Relaxed structures from a DFT study of HCO adsorbed on Al-terminated Al3Ti(110)

They can include metastable forms and reference structures, such as a clean host or a free molecule. Learned potentials proposed many of the starting structures, and made any amorphous part.

A slab (Al66CHOTi18), relaxed in rev-vdW-DF2 with the first 48 atoms held:
87
Lattice="10.842 0 0 -2.7105 12.9145 0 0 0 22.5" pbc="T T F"
Al 1.355 2.152 6
Al 4.066 2.152 6
Al 6.776 2.152 6
Al 9.487 2.152 6
Al -1.355 6.457 6
Al 1.355 6.457 6
Al 4.066 6.457 6
Al 6.776 6.457 6
Al -1.355 10.762 6
Al 1.355 10.762 6
Al 4.066 10.762 6
Al 6.776 10.762 6
Al 0 0 7.355
Ti 2.711 0 7.355
Al 5.421 0 7.355
Ti 8.132 0 7.355
Ti 0 4.305 7.355
Al 2.71 4.305 7.355
Ti 5.421 4.305 7.355
Al 8.132 4.305 7.355
Al 0 8.61 7.355
Ti 2.711 8.61 7.355
Al 5.421 8.61 7.355
Ti 8.131 8.61 7.355
Al 1.355 2.152 8.71
Al 4.066 2.152 8.71
Al 6.776 2.152 8.71
Al 9.487 2.152 8.71
Al -1.355 6.457 8.71
Al 1.355 6.457 8.71
Al 4.066 6.457 8.71
Al 6.776 6.457 8.71
Al -1.355 10.762 8.71
Al 1.355 10.762 8.71
Al 4.066 10.762 8.71
Al 6.776 10.762 8.71
Ti 0 0 10.066
Al 2.711 0 10.066
Ti 5.421 0 10.066
Al 8.132 0 10.066
Al 0 4.305 10.066
Ti 2.71 4.305 10.066
Al 5.421 4.305 10.066
Ti 8.132 4.305 10.066
Ti 0 8.61 10.066
Al 2.711 8.61 10.066
Ti 5.421 8.61 10.066
Al 8.131 8.61 10.066
Al 1.353 2.154 11.402
Al 4.057 2.157 11.399
Al 6.783 2.157 11.398
Al 9.488 2.151 11.403
Al 1.355 6.44 11.405
Al 4.066 6.437 11.405
Al -1.353 6.455 11.415
Al 6.772 6.453 11.415
Al -1.35 10.762 11.411
Al 1.369 10.772 11.437
Al 4.053 10.772 11.439
Al 6.771 10.761 11.411
Ti 2.694 0.004 12.761
Ti 8.146 0.005 12.76
Al 5.421 0.063 12.816
Ti -0.005 4.289 12.777
Ti 5.422 4.264 12.793
Ti 8.131 8.59 12.784
Al 2.707 4.264 12.946
Al -0.034 8.537 12.92
Al 5.454 8.539 12.922
Ti 2.71 8.656 12.917
Al 8.133 4.278 12.97
Al 8.13 12.904 12.959
Al 1.347 2.133 14.056
Al 4.052 2.118 14.07
Al 6.789 2.118 14.065
Al 9.49 2.134 14.054
Al 1.344 6.382 14.052
Al 4.078 6.38 14.053
Al 6.777 6.417 14.078
Al 9.482 6.417 14.077
Al -1.386 10.734 14.062
Al 6.806 10.734 14.064
Al 1.247 10.921 14.13
Al 4.175 10.921 14.132
C 2.712 9.462 14.84
O 2.71 10.884 15.306
H 2.713 8.838 15.743

A slab (Al66CHOTi18), relaxed in rev-vdW-DF2 with the first 48 atoms held:
87
Lattice="10.842 0 0 -2.7105 12.9145 0 0 0 22.5" pbc="T T F"
Al 1.355 2.152 6
Al 4.066 2.152 6
Al 6.776 2.152 6
Al 9.487 2.152 6
Al -1.355 6.457 6
Al 1.355 6.457 6
Al 4.066 6.457 6
Al 6.776 6.457 6
Al -1.355 10.762 6
Al 1.355 10.762 6
Al 4.066 10.762 6
Al 6.776 10.762 6
Al 0 0 7.355
Ti 2.711 0 7.355
Al 5.421 0 7.355
Ti 8.132 0 7.355
Ti 0 4.305 7.355
Al 2.71 4.305 7.355
Ti 5.421 4.305 7.355
Al 8.132 4.305 7.355
Al 0 8.61 7.355
Ti 2.711 8.61 7.355
Al 5.421 8.61 7.355
Ti 8.131 8.61 7.355
Al 1.355 2.152 8.71
Al 4.066 2.152 8.71
Al 6.776 2.152 8.71
Al 9.487 2.152 8.71
Al -1.355 6.457 8.71
Al 1.355 6.457 8.71
Al 4.066 6.457 8.71
Al 6.776 6.457 8.71
Al -1.355 10.762 8.71
Al 1.355 10.762 8.71
Al 4.066 10.762 8.71
Al 6.776 10.762 8.71
Ti 0 0 10.066
Al 2.711 0 10.066
Ti 5.421 0 10.066
Al 8.132 0 10.066
Al 0 4.305 10.066
Ti 2.71 4.305 10.066
Al 5.421 4.305 10.066
Ti 8.132 4.305 10.066
Ti 0 8.61 10.066
Al 2.711 8.61 10.066
Ti 5.421 8.61 10.066
Al 8.131 8.61 10.066
Al 1.35 2.153 11.405
Al 4.058 2.155 11.404
Al 6.765 2.162 11.399
Al 9.484 2.155 11.402
Al 9.486 6.448 11.406
Al 1.357 6.455 11.404
Al 4.077 6.457 11.41
Al 6.776 6.458 11.414
Al -1.364 10.74 11.426
Al 1.349 10.762 11.394
Al 4.06 10.76 11.384
Al 6.776 10.77 11.469
Ti 8.079 0.02 12.75
Ti 0.006 4.282 12.78
Ti 5.417 4.296 12.777
Ti 2.741 8.595 12.777
Ti -0.016 12.904 12.782
Al 5.382 0.01 12.94
Al 8.134 4.258 12.938
Al 0.055 8.541 12.854
Al 5.436 8.602 12.936
Ti 8.152 8.617 12.936
Al 8.112 12.883 12.924
Al 2.711 4.275 12.968
Al 1.365 10.72 14.038
Al 3.962 10.776 14.021
Al 1.338 2.132 14.059
Al 4.047 2.135 14.06
Al 6.751 2.142 14.055
Al 9.469 2.122 14.059
Al -1.322 6.38 14.054
Al 1.374 6.422 14.064
Al 4.084 6.433 14.062
Al 6.789 6.375 14.058
Al -1.242 10.864 14.101
Al 6.518 11.147 14.283
O 8.719 9.441 14.853
C 7.325 9.506 14.931
H 6.932 8.8 15.677

A slab (Al66CHOTi18), relaxed in rev-vdW-DF2 with the first 48 atoms held:
87
Lattice="10.842 0 0 -2.7105 12.9145 0 0 0 22.5" pbc="T T F"
Al 1.355 2.152 6
Al 4.066 2.152 6
Al 6.776 2.152 6
Al 9.487 2.152 6
Al -1.355 6.457 6
Al 1.355 6.457 6
Al 4.066 6.457 6
Al 6.776 6.457 6
Al -1.355 10.762 6
Al 1.355 10.762 6
Al 4.066 10.762 6
Al 6.776 10.762 6
Al 0 0 7.355
Ti 2.711 0 7.355
Al 5.421 0 7.355
Ti 8.132 0 7.355
Ti 0 4.305 7.355
Al 2.71 4.305 7.355
Ti 5.421 4.305 7.355
Al 8.132 4.305 7.355
Al 0 8.61 7.355
Ti 2.711 8.61 7.355
Al 5.421 8.61 7.355
Ti 8.131 8.61 7.355
Al 1.355 2.152 8.71
Al 4.066 2.152 8.71
Al 6.776 2.152 8.71
Al 9.487 2.152 8.71
Al -1.355 6.457 8.71
Al 1.355 6.457 8.71
Al 4.066 6.457 8.71
Al 6.776 6.457 8.71
Al -1.355 10.762 8.71
Al 1.355 10.762 8.71
Al 4.066 10.762 8.71
Al 6.776 10.762 8.71
Ti 0 0 10.066
Al 2.711 0 10.066
Ti 5.421 0 10.066
Al 8.132 0 10.066
Al 0 4.305 10.066
Ti 2.71 4.305 10.066
Al 5.421 4.305 10.066
Ti 8.132 4.305 10.066
Ti 0 8.61 10.066
Al 2.711 8.61 10.066
Ti 5.421 8.61 10.066
Al 8.131 8.61 10.066
Al 1.362 2.157 11.398
Al 4.068 2.151 11.403
Al 6.774 2.154 11.402
Al 9.479 2.157 11.399
Al 6.776 6.44 11.405
Al 9.487 6.437 11.405
Al 1.351 6.453 11.415
Al 4.068 6.455 11.415
Al -1.368 10.772 11.438
Al 1.35 10.761 11.411
Al 4.071 10.762 11.411
Al 6.791 10.773 11.438
Ti 2.726 0.005 12.76
Ti 8.115 0.004 12.761
Al 0 0.063 12.815
Ti 0.002 4.264 12.793
Ti 5.417 4.289 12.777
Ti 2.711 8.59 12.784
Al 8.129 4.264 12.946
Al 0.033 8.539 12.922
Al 5.387 8.537 12.919
Ti 8.131 8.657 12.917
Al 2.712 4.278 12.97
Al 2.71 12.904 12.959
Al 1.369 2.118 14.065
Al 4.07 2.134 14.054
Al 6.769 2.133 14.056
Al 9.474 2.118 14.07
Al 1.357 6.417 14.078
Al 4.061 6.418 14.077
Al 6.766 6.383 14.052
Al 9.499 6.38 14.053
Al 1.386 10.734 14.064
Al 4.037 10.734 14.062
Al -1.245 10.923 14.133
Al 6.669 10.922 14.13
C 8.133 9.464 14.838
O 8.132 10.885 15.306
H 8.132 8.839 15.741

A slab (Al66CHOTi18), relaxed in rev-vdW-DF2 with the first 48 atoms held:
87
Lattice="10.842 0 0 -2.7105 12.9145 0 0 0 22.5" pbc="T T F"
Al 1.355 2.152 6
Al 4.066 2.152 6
Al 6.776 2.152 6
Al 9.487 2.152 6
Al -1.355 6.457 6
Al 1.355 6.457 6
Al 4.066 6.457 6
Al 6.776 6.457 6
Al -1.355 10.762 6
Al 1.355 10.762 6
Al 4.066 10.762 6
Al 6.776 10.762 6
Al 0 0 7.355
Ti 2.711 0 7.355
Al 5.421 0 7.355
Ti 8.132 0 7.355
Ti 0 4.305 7.355
Al 2.71 4.305 7.355
Ti 5.421 4.305 7.355
Al 8.132 4.305 7.355
Al 0 8.61 7.355
Ti 2.711 8.61 7.355
Al 5.421 8.61 7.355
Ti 8.131 8.61 7.355
Al 1.355 2.152 8.71
Al 4.066 2.152 8.71
Al 6.776 2.152 8.71
Al 9.487 2.152 8.71
Al -1.355 6.457 8.71
Al 1.355 6.457 8.71
Al 4.066 6.457 8.71
Al 6.776 6.457 8.71
Al -1.355 10.762 8.71
Al 1.355 10.762 8.71
Al 4.066 10.762 8.71
Al 6.776 10.762 8.71
Ti 0 0 10.066
Al 2.711 0 10.066
Ti 5.421 0 10.066
Al 8.132 0 10.066
Al 0 4.305 10.066
Ti 2.71 4.305 10.066
Al 5.421 4.305 10.066
Ti 8.132 4.305 10.066
Ti 0 8.61 10.066
Al 2.711 8.61 10.066
Ti 5.421 8.61 10.066
Al 8.131 8.61 10.066
Al 1.357 2.15 11.404
Al 9.488 2.149 11.406
Al 4.071 2.156 11.399
Al 6.78 2.151 11.405
Al -1.351 6.449 11.396
Al 6.769 6.442 11.399
Al 1.345 6.465 11.417
Al 4.062 6.458 11.414
Al -1.343 10.778 11.441
Al 1.354 10.759 11.4
Al 4.07 10.753 11.408
Al 6.781 10.762 11.377
Ti 2.738 0.008 12.752
Ti 0.005 4.275 12.789
Ti 5.42 4.284 12.781
Ti 2.703 8.587 12.77
Ti 5.432 12.897 12.778
Al 5.373 8.529 12.89
Al 0.009 8.594 12.934
Al -2.7 12.907 12.894
Al 8.133 4.25 12.957
Al 2.713 4.272 12.975
Ti 8.107 8.69 13.03
Al 2.731 12.909 12.95
Al -1.33 6.356 14.044
Al 1.434 10.733 14.039
Al 6.616 10.839 14.024
Al 1.376 2.115 14.064
Al 4.078 2.129 14.052
Al 6.782 2.127 14.063
Al 9.495 2.127 14.065
Al 1.357 6.425 14.071
Al 4.047 6.42 14.076
Al 6.741 6.351 14.053
Al 4.027 10.723 14.059
Al -1.115 11.095 14.282
C 8.248 9.699 14.747
H 8.184 8.562 14.99
O -2.104 10.495 15.723

A slab (Al66CHOTi18), relaxed in rev-vdW-DF2 with the first 48 atoms held:
87
Lattice="10.842 0 0 -2.7105 12.9145 0 0 0 22.5" pbc="T T F"
Al 1.355 2.152 6
Al 4.066 2.152 6
Al 6.776 2.152 6
Al 9.487 2.152 6
Al -1.355 6.457 6
Al 1.355 6.457 6
Al 4.066 6.457 6
Al 6.776 6.457 6
Al -1.355 10.762 6
Al 1.355 10.762 6
Al 4.066 10.762 6
Al 6.776 10.762 6
Al 0 0 7.355
Ti 2.711 0 7.355
Al 5.421 0 7.355
Ti 8.132 0 7.355
Ti 0 4.305 7.355
Al 2.71 4.305 7.355
Ti 5.421 4.305 7.355
Al 8.132 4.305 7.355
Al 0 8.61 7.355
Ti 2.711 8.61 7.355
Al 5.421 8.61 7.355
Ti 8.131 8.61 7.355
Al 1.355 2.152 8.71
Al 4.066 2.152 8.71
Al 6.776 2.152 8.71
Al 9.487 2.152 8.71
Al -1.355 6.457 8.71
Al 1.355 6.457 8.71
Al 4.066 6.457 8.71
Al 6.776 6.457 8.71
Al -1.355 10.762 8.71
Al 1.355 10.762 8.71
Al 4.066 10.762 8.71
Al 6.776 10.762 8.71
Ti 0 0 10.066
Al 2.711 0 10.066
Ti 5.421 0 10.066
Al 8.132 0 10.066
Al 0 4.305 10.066
Ti 2.71 4.305 10.066
Al 5.421 4.305 10.066
Ti 8.132 4.305 10.066
Ti 0 8.61 10.066
Al 2.711 8.61 10.066
Ti 5.421 8.61 10.066
Al 8.131 8.61 10.066
Al 1.345 2.138 11.411
Al 6.764 2.131 11.405
Al 4.055 2.157 11.413
Al 9.477 2.15 11.437
Al 1.342 6.442 11.4
Al 6.783 6.447 11.404
Al -1.348 6.509 11.435
Al 4.06 6.453 11.412
Al -1.362 10.759 11.401
Al 1.352 10.763 11.407
Al 4.058 10.755 11.401
Al 6.768 10.762 11.4
Ti 5.432 4.294 12.792
Al -0.008 8.643 12.833
Ti 2.681 8.594 12.775
Ti 8.094 8.609 12.781
Ti -0.003 12.886 12.801
Ti 5.405 12.881 12.77
Al 2.733 4.249 12.929
Al 8.091 4.22 12.876
Ti 0.009 4.322 12.9
Al 5.372 8.623 12.934
Al 8.133 12.845 12.92
Al 2.7 12.886 12.978
Al 1.374 6.516 14.026
Al 6.662 6.492 14.033
Al 9.485 1.934 14.101
Al 1.351 2.107 14.071
Al 4.072 2.117 14.077
Al 6.782 2.122 14.066
Al 4.028 6.425 14.066
Al -1.379 10.725 14.069
Al 1.343 10.737 14.068
Al 4.036 10.743 14.06
Al 6.741 10.748 14.057
O 9.472 4.979 14.273
Al 9.313 6.948 14.38
C -0.16 5.539 14.92
H 0.002 5.032 15.88
